Relaxed structures from a DFT study of anatase TiO2 with 1 Ca for Ti and 2 F for O in 16 formula units; lowest arrangement found, stress-free

They can include metastable forms, forms that only their symmetry keeps from distorting, and reference structures, such as a clean host or a free molecule. Many lattices were held, and may come from another functional. Learned potentials proposed many of the starting structures, and made any amorphous part.

A crystal, started in the anatase structure (CaTi15O30F2), relaxed in PBEsol with the lattice free:
{"group": "P-4m2", "cell": {"a": 7.555, "c": 9.884}, "sites": [["Ca", "1a", 0, 0, 0], ["F", "2g", 0, 0.5, 0.7247], ["O", "2e", 0, 0, 0.2305], ["O", "2f", 0.5, 0.5, 0.2078], ["O", "2g", 0, 0.5, 0.2085], ["O", "4j", 0, 0.2483, 0.5363], ["O", "4j", 0, 0.2877, 0.9256], ["O", "4k", 0.2521, 0.5, 0.4563], ["O", "4k", 0.2537, 0.5, 0.0516], ["O", "8l", 0.2503, 0.2517, 0.2989], ["Ti", "1b", 0.5, 0.5, 0], ["Ti", "2g", 0, 0.5, 0.0149], ["Ti", "4i", 0.251, 0.251, 0.5], ["Ti", "4j", 0, 0.2397, 0.736], ["Ti", "4k", 0.2544, 0.5, 0.2548]]}

A crystal, started in the anatase structure (CaTi15O30F2), relaxed in r2SCAN+rVV10 with the lattice free:
{"group": "P-4m2", "cell": {"a": 7.562, "c": 9.867}, "sites": [["Ca", "1a", 0, 0, 0], ["F", "2g", 0, 0.5, 0.7246], ["O", "2e", 0, 0, 0.2315], ["O", "2f", 0.5, 0.5, 0.2082], ["O", "2g", 0, 0.5, 0.209], ["O", "4j", 0, 0.2481, 0.5359], ["O", "4j", 0, 0.2875, 0.9259], ["O", "4k", 0.2519, 0.5, 0.4567], ["O", "4k", 0.2536, 0.5, 0.0513], ["O", "8l", 0.2511, 0.2516, 0.2985], ["Ti", "1b", 0.5, 0.5, 0], ["Ti", "2g", 0, 0.5, 0.0146], ["Ti", "4i", 0.2511, 0.2511, 0.5], ["Ti", "4j", 0, 0.2396, 0.736], ["Ti", "4k", 0.2545, 0.5, 0.2547]]}

A crystal, started in the anatase structure (CaTi15O30F2), relaxed in LDA with the lattice free:
{"group": "P-4m2", "cell": {"a": 7.497, "c": 9.786}, "sites": [["Ca", "1a", 0, 0, 0], ["F", "2g", 0, 0.5, 0.7259], ["O", "2e", 0, 0, 0.2306], ["O", "2f", 0.5, 0.5, 0.2077], ["O", "2g", 0, 0.5, 0.2094], ["O", "4j", 0, 0.2488, 0.5359], ["O", "4j", 0, 0.2865, 0.9264], ["O", "4k", 0.2522, 0.5, 0.4566], ["O", "4k", 0.2534, 0.5, 0.0511], ["O", "8l", 0.2508, 0.2516, 0.2984], ["Ti", "1b", 0.5, 0.5, 0], ["Ti", "2g", 0, 0.5, 0.0151], ["Ti", "4i", 0.2509, 0.2509, 0.5], ["Ti", "4j", 0, 0.24, 0.7365], ["Ti", "4k", 0.2544, 0.5, 0.2548]]}
